Relaxed structures: P4mm BaTiO3(100) on I4mm Pb2ZrTiO6(110) [perovskite (100)]

2 cells of BaTiO3(100) on 1 of Pb2ZrTiO6(110), with [011] along [1-11]; the film is strained by +2.6% and +1.1% in the plane and −0.9% along its normal. The learned potential PET-MAD placed the film on the substrate, for up to three pairs of terminations. DFT then relaxed up to 6 Å on each side of the interface, with the rest of the substrate held and the rest of the film rigid, and the same atoms of each slab alone.

The strained slab of P4mm BaTiO3(100) alone (10 Ba, 30 O and 10 Ti atoms), relaxed in r2SCAN+rVV10:
50
Lattice="5.7721 0 0 -0.1768 5.7694 0 0 0 30.72" pbc="T T F"
O 4.63 1.135 6.518
O 1.655 4.019 6.518
Ba 1.607 1.189 6.582
Ba 4.404 4.073 6.582
Ti 4.442 1.2 8.394
O 3.142 2.539 8.407
O 0.229 2.609 8.418
Ti 1.467 4.085 8.394
O 0.167 5.424 8.407
O 3.026 5.494 8.418
O 4.622 1.141 10.41
Ba 1.621 1.177 10.428
O 1.648 4.026 10.41
Ba 4.418 4.061 10.428
Ti 4.408 1.19 12.369
O 3.175 2.528 12.367
O 0.254 2.618 12.367
Ti 1.434 4.075 12.369
O 0.201 5.412 12.367
O 3.052 5.503 12.367
O 4.622 1.141 14.337
Ba 1.616 1.177 14.338
O 1.648 4.026 14.337
Ba 4.414 4.061 14.338
Ti 4.408 1.19 16.31
O 3.175 2.528 16.308
O 0.254 2.618 16.308
Ti 1.434 4.075 16.31
O 0.201 5.412 16.308
O 3.052 5.503 16.308
O 4.622 1.141 18.278
Ba 1.616 1.177 18.279
O 1.648 4.026 18.278
Ba 4.414 4.061 18.279
Ti 4.403 1.186 20.222
O 3.17 2.519 20.237
O 0.261 2.621 20.238
Ti 1.428 4.071 20.222
O 0.196 5.404 20.237
O 3.058 5.505 20.238
O 4.627 1.144 22.203
O 1.652 4.029 22.203
Ba 1.627 1.171 22.299
Ba 4.425 4.056 22.299
Ti 4.417 1.184 24.064
Ti 1.443 4.069 24.064
O 3.229 2.503 24.16
O 0.321 2.627 24.199
O 0.254 5.387 24.16
O 3.118 5.512 24.199

The interface (10 Ba, 60 O, 10 Pb, 15 Ti and 5 Zr atoms), relaxed in r2SCAN+rVV10:
100
Lattice="5.7721 0 0 -0.1768 5.7694 0 0 0 51.2" pbc="T T F"
Pb 1.295 1.424 6.684
O 4.802 1.561 6.656
O 1.714 3.699 6.785
Pb 4.099 3.858 6.755
O -0.028 5.157 8.546
Zr 4.496 1.129 8.65
Ti 1.473 4.09 8.607
O 2.815 5.531 8.574
O 3.434 2.858 8.705
O 0.628 2.261 8.75
O 1.745 3.916 10.618
O 4.719 1.111 10.739
Pb 4.185 4.093 10.71
Pb 1.432 1.33 10.764
Ti 4.495 1.239 12.696
O 0.276 2.449 12.696
O 3.178 2.515 12.696
Zr 1.508 4.136 12.696
O 3.156 5.418 12.696
O 0.105 5.496 12.696
O 4.691 1.049 14.647
Pb 1.448 1.395 14.706
Pb 4.246 4.279 14.706
O 1.716 3.934 14.764
Zr 4.482 1.251 16.715
O 0.358 2.534 16.715
O 3.08 2.611 16.715
Ti 1.52 4.124 16.715
O 3.074 5.334 16.715
O 0.204 5.4 16.715
Pb 1.448 1.395 18.724
O 1.716 3.934 18.665
Pb 4.246 4.279 18.724
O 4.691 1.049 18.783
Ti 4.468 1.203 20.726
O 0.256 2.477 20.69
Zr 1.502 4.083 20.729
O 3.162 5.438 20.69
O 3.198 2.544 20.773
O 0.172 5.549 20.765
Pb 1.346 1.038 22.704
O 4.724 1.167 22.691
Pb 4.158 3.954 22.806
O 1.756 4.127 22.81
O 3.08 2.632 24.491
O 0.2 5.378 24.552
Zr 4.405 1.24 24.736
Ti 1.447 4.117 24.733
O 0.306 2.544 24.983
O 3.03 5.341 25
O 4.746 0.959 26.816
O 1.724 3.879 26.76
Ti 0.577 2.23 26.947
O 1.821 1.031 27.032
O 4.57 3.866 27.039
Ti 3.323 5.061 26.952
Ba 0.359 5.181 28.83
Ba 3.358 2.271 28.857
O 0.404 2.42 28.874
O 3.161 5.273 28.876
O 1.825 0.984 30.847
O 4.809 0.961 30.821
Ti 0.463 2.193 30.844
O 1.83 3.841 30.839
O 4.622 3.872 30.845
Ti 3.25 5.071 30.845
Ba 3.324 2.282 32.801
O 0.399 2.401 32.8
Ba 0.35 5.166 32.801
O 3.196 5.285 32.8
O 1.829 0.997 34.772
O 4.806 0.964 34.771
Ti 0.454 2.188 34.773
O 1.832 3.849 34.771
O 4.627 3.881 34.772
Ti 3.252 5.073 34.773
Ba 3.324 2.282 36.742
O 0.399 2.401 36.741
Ba 0.35 5.166 36.742
O 3.196 5.285 36.741
O 1.829 0.997 38.713
O 4.806 0.964 38.712
Ti 0.454 2.188 38.715
O 1.832 3.849 38.712
O 4.627 3.881 38.713
Ti 3.252 5.073 38.715
Ba 3.327 2.279 40.658
O 0.398 2.403 40.665
Ba 0.353 5.164 40.658
O 3.196 5.288 40.665
O 4.804 0.936 42.662
O 1.841 0.959 42.676
Ti 0.46 2.217 42.685
O 1.829 3.821 42.662
O 4.639 3.844 42.676
Ti 3.258 5.102 42.685
Ba 3.342 2.263 44.498
Ba 0.368 5.148 44.498
O 0.39 2.412 44.559
O 3.188 5.297 44.559

The strained slab of P4mm BaTiO3(100) alone (10 Ba, 30 O and 10 Ti atoms), relaxed in r2SCAN+rVV10:
50
Lattice="5.7721 0 0 -0.1768 5.7694 0 0 0 30.72" pbc="T T F"
O 4.784 1.001 6.531
O 1.851 3.933 6.529
O 1.77 1.072 6.566
O 4.628 3.905 6.57
Ti 0.407 2.197 6.656
Ti 3.275 5.067 6.656
Ba 3.297 2.283 8.428
Ba 0.355 5.171 8.419
O 0.384 2.404 8.514
O 3.214 5.281 8.514
O 1.822 0.993 10.484
O 4.803 0.96 10.487
Ti 0.44 2.176 10.499
O 1.83 3.855 10.48
O 4.622 3.863 10.491
Ti 3.252 5.058 10.5
Ba 3.322 2.275 12.444
O 0.397 2.394 12.443
Ba 0.348 5.16 12.444
O 3.195 5.279 12.443
O 1.827 0.99 14.415
O 4.804 0.958 14.414
Ti 0.452 2.182 14.416
O 1.83 3.843 14.414
O 4.625 3.875 14.415
Ti 3.25 5.066 14.416
Ba 3.322 2.275 16.385
O 0.397 2.394 16.384
Ba 0.348 5.16 16.385
O 3.195 5.279 16.384
O 1.827 0.99 18.355
O 4.804 0.958 18.355
Ti 0.452 2.182 18.357
O 1.83 3.843 18.355
O 4.625 3.875 18.355
Ti 3.25 5.066 18.357
Ba 3.325 2.273 20.301
O 0.397 2.397 20.308
Ba 0.351 5.157 20.301
O 3.194 5.281 20.308
O 4.802 0.93 22.305
O 1.839 0.953 22.319
Ti 0.458 2.211 22.328
O 1.827 3.814 22.305
O 4.637 3.837 22.319
Ti 3.256 5.095 22.328
Ba 3.34 2.256 24.141
Ba 0.366 5.141 24.141
O 0.388 2.406 24.202
O 3.186 5.291 24.202

The interface (10 Ba, 60 O, 10 Pb, 15 Ti and 5 Zr atoms), relaxed in r2SCAN+rVV10:
100
Lattice="5.7721 0 0 -0.1768 5.7694 0 0 0 51.2" pbc="T T F"
O 0.216 2.483 6.778
O 0.097 5.491 6.843
O 3.113 5.479 6.786
O 3.178 2.519 6.865
Zr 1.514 4.131 6.862
Ti 4.5 1.241 6.962
Pb 4.305 4.229 8.63
Pb 1.519 1.359 8.655
O 4.66 1.079 8.757
O 1.671 3.965 8.809
Zr 4.483 1.246 10.838
O 0.354 2.541 10.827
O 3.076 2.59 10.79
Ti 1.515 4.126 10.83
O 3.079 5.32 10.823
O 0.221 5.396 10.813
Pb 1.448 1.395 12.813
O 1.716 3.934 12.754
Pb 4.246 4.279 12.813
O 4.691 1.049 12.872
Ti 4.495 1.239 14.822
O 0.276 2.449 14.822
O 3.178 2.515 14.822
Zr 1.508 4.136 14.822
O 3.156 5.418 14.822
O 0.105 5.496 14.822
O 4.691 1.049 16.773
Pb 1.448 1.395 16.832
Pb 4.246 4.279 16.832
O 1.716 3.934 16.891
Zr 4.482 1.251 18.841
O 0.358 2.534 18.841
O 3.08 2.611 18.841
Ti 1.52 4.124 18.841
O 3.074 5.334 18.841
O 0.204 5.4 18.841
O 1.717 3.944 20.783
Pb 4.232 4.279 20.843
O 4.702 1.04 20.91
Pb 1.427 1.384 20.852
O 0.26 2.456 22.84
O 3.178 2.512 22.811
Zr 1.505 4.122 22.848
O 3.162 5.42 22.842
Ti 4.467 1.248 22.858
O 0.128 5.509 22.894
O 4.681 1.08 24.839
Pb 1.351 1.311 24.84
O 1.774 3.928 24.899
Pb 4.236 4.3 24.86
Ti 4.395 1.229 26.779
O 3.162 2.52 26.824
O 0.265 2.565 26.764
Ti 1.443 4.076 26.793
O 0.206 5.394 26.766
O 3.084 5.458 26.767
O 4.624 1.135 28.744
Ba 1.612 1.164 28.736
O 1.643 4.022 28.747
Ba 4.416 4.065 28.739
Ti 4.409 1.185 30.705
O 3.158 2.52 30.707
O 0.249 2.611 30.707
Ti 1.436 4.066 30.712
O 0.186 5.401 30.712
O 3.046 5.497 30.706
O 4.621 1.136 32.67
Ba 1.615 1.171 32.671
O 1.646 4.02 32.67
Ba 4.412 4.056 32.671
Ti 4.407 1.185 34.644
O 3.174 2.522 34.642
O 0.253 2.612 34.641
Ti 1.432 4.069 34.644
O 0.199 5.407 34.642
O 3.05 5.497 34.641
O 4.621 1.136 36.611
Ba 1.615 1.171 36.612
O 1.646 4.02 36.611
Ba 4.412 4.056 36.612
Ti 4.407 1.185 38.585
O 3.174 2.522 38.583
O 0.253 2.612 38.583
Ti 1.432 4.069 38.585
O 0.199 5.407 38.583
O 3.05 5.497 38.583
O 4.623 1.135 40.535
Ba 1.612 1.174 40.528
O 1.649 4.02 40.535
Ba 4.41 4.059 40.528
O 3.136 2.533 42.546
O 0.224 2.609 42.532
O 0.162 5.418 42.546
O 3.022 5.494 42.532
Ti 4.435 1.191 42.556
Ti 1.461 4.076 42.556
O 4.633 1.127 44.429
Ba 1.596 1.189 44.369
O 1.658 4.012 44.429
Ba 4.393 4.074 44.369
